Relaxed structures: P21/m HfSe3(001) on P3221 SiO2(10-10)

4 cells of HfSe3(001) on 3 of SiO2(10-10), with [100] along [0001]; the film is strained by +0.1% and −1.8% in the plane and +0.9% along its normal. The learned potential PET-MAD placed the film on the substrate, for up to three pairs of terminations. DFT then relaxed up to 6 Å on each side of the interface, with the rest of the substrate held and the rest of the film rigid, and the same atoms of each slab alone.

The interface (24 Hf, 90 O, 72 Se and 45 Si atoms), relaxed in r2SCAN+rVV10:
231
Lattice="0 5.3827 0 -14.622 0 0 0 0 64" pbc="T T F"
O -10.149 4.505 7.767
O -5.275 4.505 7.767
O -0.401 4.505 7.767
Si -9.779 3.753 9.018
Si -4.905 3.753 9.018
Si -0.031 3.753 9.018
O -10.487 2.419 9.56
O -5.613 2.419 9.56
O -0.739 2.419 9.56
O -13.547 4.196 10.114
O -8.673 4.196 10.114
O -3.799 4.196 10.114
O -12.494 1.178 10.704
O -7.62 1.178 10.704
O -2.746 1.178 10.704
Si -11.027 1.794 10.95
Si -6.153 1.794 10.95
Si -1.279 1.794 10.95
Si -13.462 5.38 11.226
Si -8.588 5.38 11.226
Si -3.714 5.38 11.226
O -10.067 0.599 11.457
O -5.193 0.599 11.457
O -0.319 0.599 11.457
O -11.06 2.972 12.053
O -6.186 2.972 12.053
O -1.312 2.972 12.053
O -12.926 4.76 12.61
O -8.052 4.76 12.61
O -3.178 4.76 12.61
Si -12.003 3.579 13.213
Si -7.129 3.579 13.213
Si -2.255 3.579 13.213
O -12.946 2.396 13.777
O -8.072 2.396 13.777
O -3.198 2.396 13.777
O -11.078 4.193 14.378
O -6.204 4.193 14.378
O -1.33 4.193 14.378
O -10.093 1.19 14.946
O -5.219 1.19 14.946
O -0.345 1.19 14.946
Si -13.49 1.794 15.172
Si -8.616 1.794 15.172
Si -3.742 1.794 15.172
Si -11.053 0 15.472
Si -6.179 0 15.472
Si -1.305 0 15.472
O -12.53 0.604 15.698
O -7.656 0.604 15.698
O -2.782 0.604 15.698
O -13.515 2.984 16.266
O -8.641 2.984 16.266
O -3.767 2.984 16.266
O -10.51 4.779 16.864
O -5.636 4.779 16.864
O -0.762 4.779 16.864
Si -14.449 3.588 17.432
Si -9.575 3.588 17.432
Si -4.701 3.588 17.432
O -10.51 2.398 18.001
O -5.636 2.398 18.001
O -0.762 2.398 18.001
O -13.515 4.193 18.599
O -8.641 4.193 18.599
O -3.767 4.193 18.599
O -12.53 1.19 19.167
O -7.656 1.19 19.167
O -2.782 1.19 19.167
Si -11.053 1.794 19.393
Si -6.179 1.794 19.393
Si -1.305 1.794 19.393
Si -13.49 0 19.693
Si -8.616 0 19.693
Si -3.742 0 19.693
O -10.093 0.604 19.919
O -5.219 0.604 19.919
O -0.345 0.604 19.919
O -11.078 2.984 20.487
O -6.204 2.984 20.487
O -1.33 2.984 20.487
O -12.947 4.779 21.085
O -8.073 4.779 21.085
O -3.199 4.779 21.085
Si -12.012 3.588 21.653
Si -7.138 3.588 21.653
Si -2.264 3.588 21.653
O -12.947 2.398 22.222
O -8.073 2.398 22.222
O -3.199 2.398 22.222
O -11.078 4.193 22.82
O -6.204 4.193 22.82
O -1.33 4.193 22.82
O -10.093 1.19 23.388
O -5.219 1.19 23.388
O -0.345 1.19 23.388
Si -13.49 1.794 23.614
Si -8.616 1.794 23.614
Si -3.742 1.794 23.614
Si -11.061 0.014 23.895
Si -6.174 0.009 23.914
Si -1.3 5.352 23.943
O -12.534 0.604 24.131
O -7.661 0.6 24.144
O -2.766 0.619 24.163
O -13.596 2.959 24.667
O -8.595 3.02 24.737
O -3.731 3.003 24.705
O -0.907 4.582 25.336
O -10.459 4.869 25.278
O -5.551 4.868 25.296
Si -14.445 3.502 25.909
Si -4.689 3.629 25.854
Si -9.523 3.719 25.882
O -5.717 2.479 26.288
O -10.469 2.511 26.372
O -13.291 4.347 26.599
O -0.366 2.249 26.836
O -3.756 4.178 27.097
O -8.897 4.45 27.232
O -11.844 0.832 27.75
O -7.114 0.874 27.757
Si -5.953 2.036 27.848
Si -10.961 2.157 27.864
Si -12.694 4.875 27.97
O -1.991 0.489 28.081
O -4.541 1.19 28.116
Si -3.519 5.376 28.139
Si -8.508 0.297 28.22
Si -0.578 1.315 28.191
O -11.744 3.54 28.388
O -9.585 1.491 28.543
O -14.066 0.203 28.586
O -6.209 3.211 28.819
O -0.668 2.46 29.354
Se -4.11 4.878 30.515
Se -8.117 5.04 30.578
Se -7.993 2.687 31.017
Se -11.651 2.375 31.128
Se -4.298 2.589 31.051
Se -0.641 4.85 31.098
Se -11.699 5.091 31.082
Se -0.644 2.182 31.186
Hf -9.934 3.786 32.544
Hf -13.412 3.713 32.58
Hf -2.429 3.727 32.599
Hf -6.168 3.851 32.574
Se -6.15 1.086 33.472
Se -13.473 1.028 33.618
Se -2.517 1.033 33.569
Se -9.782 1.066 33.573
Se -7.969 3.769 34.517
Se -4.356 3.77 34.529
Se -11.619 3.741 34.611
Se -0.668 3.703 34.597
Hf -11.636 1.047 35.547
Hf -7.98 1.047 35.547
Hf -4.325 1.047 35.547
Hf -0.669 1.047 35.547
Se -13.464 2.219 37.196
Se -9.808 2.219 37.196
Se -6.153 2.219 37.196
Se -2.497 2.219 37.196
Se -13.464 5.234 37.166
Se -9.808 5.234 37.166
Se -6.153 5.234 37.166
Se -2.497 5.234 37.166
Se -11.636 3.794 40.446
Se -7.98 3.794 40.446
Se -4.325 3.794 40.446
Se -0.669 3.794 40.446
Se -11.636 0.779 40.475
Se -7.98 0.779 40.475
Se -4.325 0.779 40.475
Se -0.669 0.779 40.475
Hf -13.464 4.967 42.095
Hf -9.808 4.967 42.095
Hf -6.153 4.967 42.095
Hf -2.497 4.967 42.095
Se -13.463 2.278 43.067
Se -9.808 2.278 43.067
Se -6.152 2.278 43.067
Se -2.497 2.278 43.067
Se -11.636 4.968 44.079
Se -7.98 4.968 44.079
Se -4.325 4.968 44.079
Se -0.669 4.968 44.079
Hf -11.636 2.279 45.051
Hf -7.98 2.279 45.051
Hf -4.325 2.279 45.051
Hf -0.669 2.279 45.051
Se -13.464 1.084 46.67
Se -9.808 1.084 46.67
Se -6.153 1.084 46.67
Se -2.497 1.084 46.67
Se -13.464 3.452 46.7
Se -9.808 3.452 46.7
Se -6.153 3.452 46.7
Se -2.497 3.452 46.7
Se -11.636 2.011 49.979
Se -7.98 2.011 49.979
Se -4.325 2.011 49.979
Se -0.669 2.011 49.979
Se -11.636 5.026 49.95
Se -7.98 5.026 49.95
Se -4.325 5.026 49.95
Se -0.669 5.026 49.95
Hf -13.464 0.816 51.599
Hf -9.808 0.816 51.599
Hf -6.153 0.816 51.599
Hf -2.497 0.816 51.599
Se -13.462 3.507 52.576
Se -9.806 3.507 52.576
Se -6.151 3.507 52.576
Se -2.496 3.507 52.576
Se -11.633 0.814 53.582
Se -7.977 0.814 53.582
Se -4.322 0.814 53.582
Se -0.666 0.814 53.582
Hf -11.638 3.506 54.562
Hf -7.983 3.506 54.562
Hf -4.327 3.506 54.562
Hf -0.672 3.506 54.562
Se -13.471 2.316 56.181
Se -9.816 2.316 56.181
Se -6.16 2.316 56.181
Se -2.505 2.316 56.181
Se -13.465 4.68 56.201
Se -9.81 4.68 56.201
Se -6.154 4.68 56.201
Se -2.499 4.68 56.201

The strained slab of P21/m HfSe3(001) alone (24 Hf and 72 Se atoms), relaxed in r2SCAN+rVV10:
96
Lattice="0 5.3827 0 -14.622 0 0 0 0 38.4" pbc="T T F"
Se -11.625 2.62 6.578
Se -7.969 2.612 6.588
Se -4.314 2.616 6.583
Se -0.659 2.611 6.589
Se -11.634 4.985 6.602
Se -7.979 4.977 6.592
Se -4.323 4.981 6.597
Se -0.667 4.976 6.59
Hf -13.457 3.793 8.223
Hf -9.801 3.793 8.223
Hf -6.146 3.793 8.223
Hf -2.49 3.793 8.223
Se -13.457 1.103 9.196
Se -9.801 1.103 9.196
Se -6.146 1.103 9.196
Se -2.49 1.103 9.196
Se -11.629 3.792 10.206
Se -7.973 3.793 10.206
Se -4.318 3.793 10.206
Se -0.662 3.793 10.206
Hf -11.629 1.103 11.179
Hf -7.973 1.103 11.179
Hf -4.318 1.103 11.179
Hf -0.662 1.103 11.179
Se -13.457 2.276 12.828
Se -9.801 2.276 12.828
Se -6.146 2.276 12.828
Se -2.49 2.276 12.828
Se -13.457 5.291 12.798
Se -9.801 5.291 12.798
Se -6.146 5.291 12.798
Se -2.49 5.291 12.798
Se -11.629 0.835 16.107
Se -7.974 0.835 16.107
Se -4.318 0.835 16.107
Se -0.663 0.835 16.107
Se -11.629 3.85 16.077
Se -7.973 3.85 16.077
Se -4.318 3.85 16.077
Se -0.662 3.85 16.077
Hf -13.457 5.023 17.726
Hf -9.801 5.023 17.726
Hf -6.146 5.023 17.726
Hf -2.49 5.023 17.726
Se -13.457 2.334 18.699
Se -9.801 2.334 18.699
Se -6.146 2.334 18.699
Se -2.49 2.334 18.699
Se -11.629 5.024 19.71
Se -7.973 5.024 19.71
Se -4.318 5.024 19.71
Se -0.662 5.024 19.71
Hf -11.629 2.335 20.683
Hf -7.973 2.335 20.683
Hf -4.318 2.335 20.683
Hf -0.662 2.335 20.683
Se -13.457 1.14 22.302
Se -9.801 1.14 22.302
Se -6.146 1.14 22.302
Se -2.49 1.14 22.302
Se -13.457 3.508 22.332
Se -9.801 3.508 22.332
Se -6.146 3.508 22.332
Se -2.49 3.508 22.332
Se -11.629 2.067 25.611
Se -7.974 2.067 25.611
Se -4.318 2.067 25.611
Se -0.663 2.067 25.611
Se -11.629 5.082 25.582
Se -7.973 5.082 25.582
Se -4.318 5.082 25.582
Se -0.662 5.082 25.582
Hf -13.457 0.872 27.231
Hf -9.801 0.872 27.231
Hf -6.146 0.872 27.231
Hf -2.49 0.872 27.231
Se -13.455 3.563 28.208
Se -9.8 3.563 28.208
Se -6.144 3.563 28.208
Se -2.489 3.563 28.208
Se -11.626 0.87 29.213
Se -7.971 0.87 29.213
Se -4.315 0.87 29.213
Se -0.66 0.87 29.213
Hf -11.631 3.562 30.193
Hf -7.976 3.562 30.193
Hf -4.32 3.562 30.193
Hf -0.665 3.562 30.193
Se -13.465 2.373 31.813
Se -9.809 2.373 31.813
Se -6.154 2.373 31.813
Se -2.498 2.373 31.813
Se -13.458 4.736 31.833
Se -9.803 4.736 31.833
Se -6.147 4.736 31.833
Se -2.492 4.736 31.833

The interface (24 Hf, 90 O, 72 Se and 45 Si atoms), relaxed in r2SCAN+rVV10:
231
Lattice="0 5.3827 0 -14.622 0 0 0 0 60.48" pbc="T T F"
O -13.638 3.945 6.517
O -8.764 3.945 6.517
O -3.89 3.945 6.517
O -11.87 0.761 6.755
O -6.996 0.761 6.755
O -2.122 0.761 6.755
Si -13.154 5.165 7.306
Si -8.28 5.165 7.306
Si -3.406 5.165 7.306
Si -10.784 1.584 7.524
Si -5.91 1.584 7.524
Si -1.036 1.584 7.524
O -14.216 1.032 7.612
O -9.342 1.032 7.612
O -4.468 1.032 7.612
O -11.064 2.802 8.468
O -6.19 2.802 8.468
O -1.316 2.802 8.468
O -12.652 4.863 8.87
O -7.778 4.863 8.87
O -2.904 4.863 8.87
Si -11.986 3.586 9.565
Si -7.112 3.586 9.565
Si -2.238 3.586 9.565
O -12.996 2.469 10.14
O -8.122 2.469 10.14
O -3.248 2.469 10.14
O -11.05 4.16 10.752
O -6.176 4.16 10.752
O -1.302 4.16 10.752
O -10.09 1.18 11.275
O -5.216 1.18 11.275
O -0.342 1.18 11.275
Si -13.493 1.802 11.52
Si -8.619 1.802 11.52
Si -3.745 1.802 11.52
Si -11.053 0 11.821
Si -6.179 0 11.821
Si -1.305 0 11.821
O -12.53 0.604 12.047
O -7.656 0.604 12.047
O -2.782 0.604 12.047
O -13.515 2.984 12.615
O -8.641 2.984 12.615
O -3.767 2.984 12.615
O -10.51 4.779 13.213
O -5.636 4.779 13.213
O -0.762 4.779 13.213
Si -14.449 3.588 13.781
Si -9.575 3.588 13.781
Si -4.701 3.588 13.781
O -10.51 2.398 14.349
O -5.636 2.398 14.349
O -0.762 2.398 14.349
O -13.515 4.193 14.947
O -8.641 4.193 14.947
O -3.767 4.193 14.947
O -12.53 1.19 15.516
O -7.656 1.19 15.516
O -2.782 1.19 15.516
Si -11.053 1.794 15.742
Si -6.179 1.794 15.742
Si -1.305 1.794 15.742
Si -13.49 0 16.042
Si -8.616 0 16.042
Si -3.742 0 16.042
O -10.093 0.604 16.268
O -5.219 0.604 16.268
O -0.345 0.604 16.268
O -11.078 2.984 16.836
O -6.204 2.984 16.836
O -1.33 2.984 16.836
O -12.947 4.779 17.434
O -8.073 4.779 17.434
O -3.199 4.779 17.434
Si -12.012 3.588 18.002
Si -7.138 3.588 18.002
Si -2.264 3.588 18.002
O -12.947 2.398 18.57
O -8.073 2.398 18.57
O -3.199 2.398 18.57
O -11.078 4.193 19.168
O -6.204 4.193 19.168
O -1.33 4.193 19.168
O -10.093 1.19 19.737
O -5.219 1.19 19.737
O -0.345 1.19 19.737
Si -13.49 1.794 19.963
Si -8.616 1.794 19.963
Si -3.742 1.794 19.963
Si -11.053 0 20.263
Si -6.179 0 20.263
Si -1.305 0 20.263
O -12.53 0.604 20.489
O -7.656 0.604 20.489
O -2.782 0.604 20.489
O -13.515 2.984 21.057
O -8.641 2.984 21.057
O -3.767 2.984 21.057
O -10.493 4.797 21.654
O -5.631 4.769 21.655
O -0.769 4.779 21.657
Si -14.479 3.561 22.199
Si -9.587 3.584 22.216
Si -4.671 3.608 22.25
O -0.796 2.323 22.648
O -10.57 2.417 22.747
O -5.578 2.453 22.937
O -13.579 4.103 23.42
O -8.646 4.134 23.406
O -3.72 4.253 23.386
O -12.592 1.109 23.83
O -7.601 1.097 23.874
O -2.808 1.261 23.963
Si -11.131 1.742 24.096
Si -1.293 1.795 24.084
Si -6.168 1.741 24.258
Si -8.656 0.014 24.443
Si -3.689 0.029 24.521
O -10.169 0.532 24.53
Si -13.552 5.356 24.454
O -0.408 0.573 24.632
O -5.177 0.586 24.8
O -1.216 3.103 25.055
O -11.295 2.9 25.226
O -6.406 2.836 25.456
O -8.166 4.737 25.844
O -13.029 4.738 25.862
O -3.077 4.744 25.874
Si -7.854 3.182 26.107
Si -12.566 3.223 26.162
Si -2.298 3.375 26.218
O -8.869 2.065 26.346
O -13.49 2.121 26.687
O -2.945 2.163 26.892
Se -0.88 3.872 28.388
Se -11.647 3.761 28.545
Se -4.345 0.612 28.671
Se -7.876 3.738 28.7
Se -11.571 0.726 28.813
Se -0.642 0.797 28.828
Se -7.943 0.712 28.878
Se -4.418 3.651 28.921
Hf -13.47 4.909 30.307
Hf -2.532 4.931 30.334
Hf -9.775 4.882 30.374
Hf -6.11 4.927 30.459
Se -13.468 2.228 31.298
Se -9.808 2.215 31.327
Se -2.493 2.231 31.335
Se -6.152 2.226 31.377
Se -11.651 4.911 32.314
Se -0.653 4.901 32.312
Se -8.007 4.903 32.386
Se -4.291 4.932 32.399
Hf -11.635 2.227 33.321
Hf -7.98 2.227 33.321
Hf -4.324 2.227 33.321
Hf -0.669 2.227 33.321
Se -13.463 1.032 34.94
Se -9.808 1.032 34.94
Se -6.152 1.032 34.94
Se -2.497 1.032 34.94
Se -13.463 3.399 34.97
Se -9.808 3.399 34.97
Se -6.152 3.399 34.97
Se -2.497 3.399 34.97
Se -11.635 1.959 38.249
Se -7.98 1.959 38.249
Se -4.324 1.959 38.249
Se -0.669 1.959 38.249
Se -11.635 4.974 38.22
Se -7.98 4.974 38.22
Se -4.324 4.974 38.22
Se -0.669 4.974 38.22
Hf -13.463 0.764 39.869
Hf -9.808 0.764 39.869
Hf -6.152 0.764 39.869
Hf -2.497 0.764 39.869
Se -13.463 3.458 40.842
Se -9.807 3.458 40.842
Se -6.152 3.458 40.842
Se -2.496 3.458 40.842
Se -11.635 0.765 41.853
Se -7.98 0.765 41.853
Se -4.324 0.765 41.853
Se -0.669 0.765 41.853
Hf -11.635 3.459 42.826
Hf -7.98 3.459 42.826
Hf -4.324 3.459 42.826
Hf -0.669 3.459 42.826
Se -13.463 2.264 44.445
Se -9.808 2.264 44.445
Se -6.152 2.264 44.445
Se -2.497 2.264 44.445
Se -13.463 4.632 44.475
Se -9.808 4.632 44.475
Se -6.152 4.632 44.475
Se -2.497 4.632 44.475
Se -11.635 0.824 47.724
Se -7.98 0.824 47.724
Se -4.324 0.824 47.724
Se -0.669 0.824 47.724
Se -11.635 3.191 47.754
Se -7.98 3.191 47.754
Se -4.324 3.191 47.754
Se -0.669 3.191 47.754
Hf -13.463 1.996 49.373
Hf -9.808 1.996 49.373
Hf -6.152 1.996 49.373
Hf -2.497 1.996 49.373
Se -13.461 4.687 50.35
Se -9.806 4.687 50.35
Se -6.15 4.687 50.35
Se -2.495 4.687 50.35
Se -11.632 1.994 51.356
Se -7.977 1.994 51.356
Se -4.321 1.994 51.356
Se -0.666 1.994 51.356
Hf -11.638 4.686 52.336
Hf -7.982 4.686 52.336
Hf -4.327 4.686 52.336
Hf -0.671 4.686 52.336
Se -13.465 0.477 53.976
Se -9.809 0.477 53.976
Se -6.154 0.477 53.976
Se -2.498 0.477 53.976
Se -13.471 3.496 53.955
Se -9.815 3.496 53.955
Se -6.16 3.496 53.955
Se -2.504 3.496 53.955
